Relaxed structures: Cd(0001) on TaN(10−10) (tungsten carbide structure)

The metal film is strained to fit the substrate, and the learned potential PET-MAD placed it. DFT then relaxed the substrate's upper half and the film's two nearest planes, with the rest of the film rigid.

The strained film alone (48 Cd atoms), relaxed in r2SCAN+rVV10:
48
Lattice="2.9298 -8.6401 0 8.7895 5.76 0 0 0 30.9843" pbc="T T F"
Cd 3.45 -7.995 17.009
Cd 7.359 -3.682 17.008
Cd 4.424 -2.956 16.998
Cd 1.487 -2.238 17.002
Cd 9.314 -1.526 17.005
Cd 8.325 1.358 17.008
Cd 5.399 2.077 17.013
Cd 7.355 4.232 17.027
Cd 5.392 -5.837 17.106
Cd 2.465 -5.116 17.06
Cd 6.379 -0.805 17.051
Cd 3.446 -0.078 17.102
Cd 6.928 -5.253 19.837
Cd 3.992 -4.535 19.828
Cd 8.875 -3.093 19.83
Cd 5.944 -2.379 19.83
Cd 3.015 -1.662 19.826
Cd 10.826 -0.939 19.836
Cd 7.899 -0.215 19.832
Cd 4.972 0.505 19.843
Cd 2.038 1.223 19.842
Cd 9.851 1.943 19.823
Cd 6.925 2.664 19.825
Cd 8.874 4.821 19.83
Cd 3.432 -7.973 22.596
Cd 5.385 -5.813 22.596
Cd 2.455 -5.093 22.596
Cd 7.338 -3.653 22.596
Cd 4.408 -2.933 22.596
Cd 1.479 -2.213 22.596
Cd 9.291 -1.493 22.596
Cd 6.362 -0.773 22.596
Cd 3.432 -0.053 22.596
Cd 8.315 1.387 22.596
Cd 5.385 2.107 22.596
Cd 7.338 4.267 22.596
Cd 7.013 -5.333 25.381
Cd 4.083 -4.613 25.381
Cd 8.966 -3.173 25.381
Cd 6.036 -2.453 25.381
Cd 3.106 -1.733 25.381
Cd 10.919 -1.013 25.381
Cd 7.989 -0.293 25.381
Cd 5.059 0.427 25.381
Cd 2.13 1.147 25.381
Cd 9.942 1.867 25.381
Cd 7.013 2.587 25.381
Cd 8.966 4.747 25.381

The substrate's slab alone (44 N and 44 Ta atoms), relaxed in r2SCAN+rVV10:
88
Lattice="2.9298 -8.6401 0 8.7895 5.76 0 0 0 30.9843" pbc="T T F"
N 2.905 -5.778 5.5
N 5.835 -5.778 5.5
N 2.905 -2.898 5.5
N 5.835 -2.898 5.5
N 8.764 -2.898 5.5
N 2.905 -0.018 5.5
N 5.835 -0.018 5.5
N 8.764 -0.018 5.5
N 5.835 2.862 5.5
N 8.764 2.862 5.5
N 8.764 5.742 5.5
Ta 4.371 -7.217 5.958
Ta 4.371 -4.337 5.958
Ta 7.301 -4.337 5.958
Ta 1.441 -1.457 5.958
Ta 4.371 -1.457 5.958
Ta 7.301 -1.457 5.958
Ta 10.231 -1.457 5.958
Ta 4.371 1.423 5.958
Ta 7.301 1.423 5.958
Ta 10.231 1.423 5.958
Ta 7.301 4.303 5.958
Ta 2.93 -5.761 8.303
Ta 5.86 -5.761 8.303
Ta 2.93 -2.881 8.303
Ta 5.86 -2.881 8.303
Ta 8.79 -2.881 8.303
Ta 0 -0.001 8.303
Ta 2.93 -0.001 8.303
Ta 5.86 -0.001 8.303
Ta 8.79 -0.001 8.303
Ta 5.86 2.879 8.303
Ta 8.79 2.879 8.303
N 4.395 -7.2 9.175
N 1.465 -4.32 9.175
N 4.395 -4.32 9.175
N 7.325 -4.32 9.175
N 1.465 -1.44 9.175
N 4.395 -1.44 9.175
N 7.325 -1.44 9.175
N 10.254 -1.44 9.175
N 4.395 1.44 9.175
N 7.325 1.44 9.175
N 7.325 4.32 9.175
Ta 4.395 -5.76 10.866
Ta 1.465 -2.88 10.866
Ta 4.395 -2.88 10.866
Ta 7.325 -2.88 10.866
Ta 10.254 -2.88 10.866
Ta 1.465 0 10.866
Ta 4.395 0 10.866
Ta 7.325 0 10.866
Ta 10.254 0 10.866
Ta 4.395 2.88 10.866
Ta 7.325 2.88 10.866
N 2.93 -7.2 11.704
N 2.93 -4.32 11.704
N 5.86 -4.32 11.704
N 8.79 -4.32 11.704
N 2.93 -1.44 11.704
N 5.86 -1.44 11.704
N 8.79 -1.44 11.704
N 2.93 1.44 11.704
N 5.86 1.44 11.704
N 8.79 1.44 11.704
N 8.79 4.32 11.704
Ta 2.93 -5.761 13.458
Ta 5.86 -5.761 13.458
Ta 2.93 -2.881 13.458
Ta 5.86 -2.881 13.458
Ta 8.79 -2.881 13.458
Ta 0 -0.001 13.458
Ta 2.93 -0.001 13.458
Ta 5.86 -0.001 13.458
Ta 8.79 -0.001 13.458
Ta 5.86 2.879 13.458
Ta 8.79 2.879 13.458
N 4.395 -7.201 14.061
N 1.465 -4.321 14.061
N 4.395 -4.321 14.061
N 7.325 -4.321 14.061
N 1.465 -1.44 14.061
N 4.395 -1.44 14.061
N 7.325 -1.44 14.061
N 10.255 -1.44 14.061
N 4.395 1.44 14.061
N 7.325 1.44 14.061
N 7.325 4.32 14.061

The strained film alone (48 Cd atoms), relaxed in r2SCAN+rVV10:
48
Lattice="2.9298 -8.6401 0 8.7895 5.76 0 0 0 30.9843" pbc="T T F"
Cd 3.449 -8.102 16.413
Cd 5.402 -5.942 16.413
Cd 2.473 -5.222 16.413
Cd 7.356 -3.782 16.413
Cd 4.426 -3.062 16.413
Cd 1.496 -2.342 16.413
Cd 9.309 -1.622 16.413
Cd 6.379 -0.902 16.413
Cd 3.449 -0.182 16.413
Cd 8.332 1.258 16.413
Cd 5.402 1.978 16.413
Cd 7.356 4.138 16.413
Cd 6.93 -5.362 19.185
Cd 4 -4.642 19.185
Cd 8.883 -3.201 19.185
Cd 5.954 -2.481 19.185
Cd 3.024 -1.761 19.185
Cd 10.837 -1.041 19.185
Cd 7.907 -0.322 19.185
Cd 4.977 0.399 19.185
Cd 2.047 1.119 19.185
Cd 9.86 1.839 19.185
Cd 6.93 2.559 19.185
Cd 8.883 4.719 19.185
Cd 3.421 -8.066 21.927
Cd 5.375 -5.906 21.927
Cd 2.445 -5.186 21.927
Cd 7.328 -3.746 21.927
Cd 4.398 -3.026 21.927
Cd 1.468 -2.306 21.927
Cd 9.281 -1.586 21.927
Cd 6.351 -0.866 21.927
Cd 3.421 -0.146 21.927
Cd 8.304 1.294 21.927
Cd 5.375 2.014 21.927
Cd 7.328 4.174 21.927
Cd 7.002 -5.426 24.712
Cd 4.072 -4.706 24.712
Cd 8.956 -3.266 24.712
Cd 6.026 -2.546 24.712
Cd 3.096 -1.826 24.712
Cd 10.909 -1.106 24.712
Cd 7.979 -0.386 24.712
Cd 5.049 0.334 24.712
Cd 2.119 1.054 24.712
Cd 9.932 1.774 24.712
Cd 7.002 2.494 24.712
Cd 8.955 4.654 24.712
